Relaxed point defects in AcGaO3 (Pm-3m)

Each is one defect in a periodic cell, named by the atoms that it adds and removes. Nearby atoms may have rearranged, and its site needn't be the most stable one. Unless it was free, the lattice is the bulk crystal's, which may come from another functional.

One O vacancy (Ac16Ga16O47), relaxed in r2SCAN:
79
Lattice="-7.887 -7.887 0 0 7.887 7.887 -7.887 0 -7.887" pbc="T T T"
Ga -13.961 -5.915 -5.915
O -11.9 -5.915 -5.915
O -9.889 -3.955 -5.915
Ga -9.855 -1.988 -5.915
O -9.8 -0.019 -5.915
O -5.974 -0.019 -5.915
O -9.889 -5.915 -3.955
Ac -11.851 -3.954 -3.954
Ac -3.964 0.01 -3.954
O -9.859 -1.975 -3.943
Ac -7.887 -0.033 -3.91
O -9.8 1.972 -3.925
O -5.974 1.972 -3.925
Ga -9.855 -5.915 -1.988
O -9.859 -3.943 -1.975
Ga -13.791 -1.972 -1.972
O -11.831 -1.972 -1.972
Ga -9.87 -1.972 -1.972
O -7.887 -1.972 -1.972
Ga -5.904 -1.972 -1.972
O -3.944 -1.972 -1.972
O -9.859 -0.001 -1.968
O -5.915 -0.001 -1.968
Ga -9.855 1.972 -1.956
Ga -5.919 1.972 -1.956
O -3.944 1.972 -1.972
O -9.859 3.944 -1.968
O -5.915 3.944 -1.968
O -7.887 1.972 -1.907
O -9.8 -5.915 -0.019
O -5.974 -5.915 -0.019
Ac -3.964 -3.954 0.01
Ac -7.887 -3.91 -0.033
O -9.859 -1.968 -0.001
O -5.915 -1.968 -0.001
Ac -11.851 0.01 0.01
Ac -7.887 0.009 0.009
Ac -3.923 0.01 0.01
O -9.889 1.972 0.011
O -5.885 1.972 0.011
Ac -7.887 3.934 0.009
Ac -3.923 3.933 0.01
O -9.859 5.912 -0.001
O -5.915 5.912 -0.001
O -9.8 -3.925 1.972
O -5.974 -3.925 1.972
Ga -9.855 -1.956 1.972
Ga -5.919 -1.956 1.972
O -3.944 -1.972 1.972
O -7.887 -1.907 1.972
O -9.889 0.011 1.972
O -5.885 0.011 1.972
Ga -9.892 1.972 1.972
O -7.887 1.972 1.972
Ga -5.883 1.972 1.972
O -3.874 1.972 1.972
Ga -1.813 1.972 1.972
O -5.885 3.932 1.972
O -7.887 5.85 1.972
Ga -5.919 5.899 1.972
O -3.944 5.915 1.972
O -9.859 -1.968 3.944
O -5.915 -1.968 3.944
Ac -7.887 0.009 3.934
Ac -3.923 0.01 3.933
O -5.885 1.972 3.932
Ac -7.887 3.934 3.934
Ac -3.923 3.933 3.933
O -5.915 5.912 3.944
Ac 0 3.977 3.977
O -9.859 -0.001 5.912
O -5.915 -0.001 5.912
O -7.887 1.972 5.85
Ga -5.919 1.972 5.899
O -3.944 1.972 5.915
O -5.915 3.944 5.912
Ga -1.983 5.915 5.915
O 0 5.915 5.915
Ac 0 7.854 7.854
